Relaxed structures: Cmcm Pd3S(001) on Fm-3m CoSi2(110)

2 cells of Pd3S(001) on 2 of CoSi2(110), with [010] along [001]; the film is strained by +1.9% and −0.9% in the plane and −0.8% along its normal. The learned potential PET-MAD placed the film on the substrate, for up to three pairs of terminations. DFT then relaxed up to 6 Å on each side of the interface, with the rest of the substrate held and the rest of the film rigid, and the same atoms of each slab alone.

The strained slab of Cmcm Pd3S(001) alone (24 Pd and 8 S atoms), relaxed in r2SCAN+rVV10:
32
Lattice="0 5.3079 0 -7.5065 0 0 0 0 24" pbc="T T F"
Pd -2.535 0.52 6.687
Pd -4.154 3.17 6.687
S -5.369 1.318 7.298
S -1.32 3.974 7.296
Pd -0.075 1.96 7.504
Pd -6.614 4.613 7.504
Pd -2.521 2.557 8.664
Pd -4.167 5.207 8.663
Pd -1.326 0.04 9.201
Pd -5.366 2.693 9.202
S -1.465 1.814 10.777
S -5.231 4.468 10.777
Pd -6.688 0.952 10.892
Pd -0.007 3.605 10.891
Pd -3.73 1.106 11.034
Pd -2.966 3.76 11.036
Pd -1.471 0.217 12.447
Pd -5.225 2.871 12.447
S -5.219 1.178 13.976
Pd -2.936 2.058 14.015
Pd -0.004 2.055 14.009
S -1.465 3.832 13.976
Pd -6.689 4.712 14.015
Pd -3.757 4.709 14.009
Pd -1.47 0.162 15.562
Pd -5.223 2.816 15.562
Pd -6.671 0.859 16.922
Pd -3.772 0.859 16.925
Pd -2.918 3.513 16.922
Pd -0.019 3.513 16.925
S -1.471 1.744 17.235
S -5.224 4.398 17.235

The interface (14 Co, 24 Pd, 8 S and 28 Si atoms), relaxed in r2SCAN+rVV10:
74
Lattice="0 5.3079 0 -7.5065 0 0 0 0 38.4" pbc="T T F"
Co -3.758 0.003 7.189
Co -0.004 0.003 7.189
Si -5.633 1.279 7.258
Si -1.879 1.279 7.258
Si -5.633 4.032 7.253
Si -1.88 4.032 7.253
Si -3.753 1.322 9.032
Si 0 1.322 9.032
Si -3.753 3.993 9.032
Si 0 3.993 9.032
Co -5.631 2.656 9.059
Co -1.877 2.656 9.059
Co -3.755 0.001 10.9
Co -0.002 0.001 10.9
Si -5.63 1.327 10.932
Si -1.877 1.327 10.932
Si -5.63 3.986 10.934
Si -1.877 3.986 10.934
Si -3.753 1.327 12.783
Si 0 1.327 12.783
Co -5.63 2.654 12.783
Co -1.877 2.654 12.783
Si -3.753 3.981 12.783
Si 0 3.981 12.783
Si -5.634 1.321 14.639
Si -1.873 1.32 14.638
Si -5.627 3.976 14.647
Si -1.879 3.977 14.646
Co -3.754 5.301 14.689
Co 0 5.305 14.662
Si -3.753 1.285 16.523
Si 0 1.306 16.51
Si -7.505 3.991 16.486
Co -5.619 2.64 16.572
Co -1.887 2.64 16.568
Si -3.755 3.993 16.554
Si -5.555 1.25 18.265
Si -1.954 1.255 18.267
Si -5.708 3.992 18.289
Si -1.802 3.994 18.275
Co -0.003 0.061 18.449
Co -3.752 5.164 18.626
S -3.783 3.671 20.33
S -0.025 0.952 20.454
Pd -5.221 1.755 20.511
Pd -2.345 1.755 20.507
Pd -6.102 4.373 20.598
Pd -1.468 4.377 20.582
Pd -3.783 5.195 22.026
Pd -0.041 2.543 22.076
Pd -6.053 0.681 23.562
Pd -1.525 0.678 23.57
S -3.789 1.543 23.603
Pd -5.26 3.342 23.558
Pd -2.32 3.341 23.563
S -0.035 4.201 23.633
Pd -0.035 2.49 25.142
Pd -3.789 5.144 25.142
S -0.03 0.799 26.684
Pd -5.258 1.682 26.689
Pd -2.317 1.68 26.686
S -3.783 3.453 26.684
Pd -6.071 4.334 26.686
Pd -1.505 4.337 26.689
Pd -0.037 2.479 28.24
Pd -3.79 5.133 28.24
Pd -6.076 0.564 29.731
Pd -1.5 0.561 29.726
Pd -5.253 3.215 29.726
Pd -2.323 3.217 29.731
S -3.785 1.467 29.89
S -0.032 4.121 29.89
Pd -0.037 2.354 31.237
Pd -3.79 5.008 31.237

The strained slab of Cmcm Pd3S(001) alone (24 Pd and 8 S atoms), relaxed in r2SCAN+rVV10:
32
Lattice="0 5.3079 0 -7.5065 0 0 0 0 24" pbc="T T F"
S -0.04 0.975 6.502
S -3.792 3.629 6.502
Pd -5.244 1.875 6.922
Pd -2.341 1.872 6.918
Pd -6.095 4.529 6.922
Pd -1.491 4.526 6.919
Pd -0.041 2.527 8.23
Pd -3.793 5.181 8.23
Pd -6.08 0.652 9.74
Pd -1.507 0.652 9.741
Pd -5.26 3.306 9.741
Pd -2.327 3.306 9.741
S -3.793 1.494 9.835
S -0.04 4.147 9.835
Pd -0.04 2.441 11.35
Pd -3.794 5.095 11.35
S -0.035 0.751 12.891
Pd -5.263 1.634 12.896
Pd -2.322 1.631 12.894
S -3.788 3.405 12.891
Pd -6.075 4.285 12.894
Pd -1.51 4.288 12.896
Pd -0.042 2.431 14.447
Pd -3.795 5.085 14.447
Pd -6.081 0.515 15.938
Pd -1.505 0.513 15.934
Pd -5.258 3.167 15.934
Pd -2.327 3.169 15.938
S -3.79 1.419 16.098
S -0.037 4.072 16.098
Pd -0.042 2.306 17.445
Pd -3.795 4.96 17.445
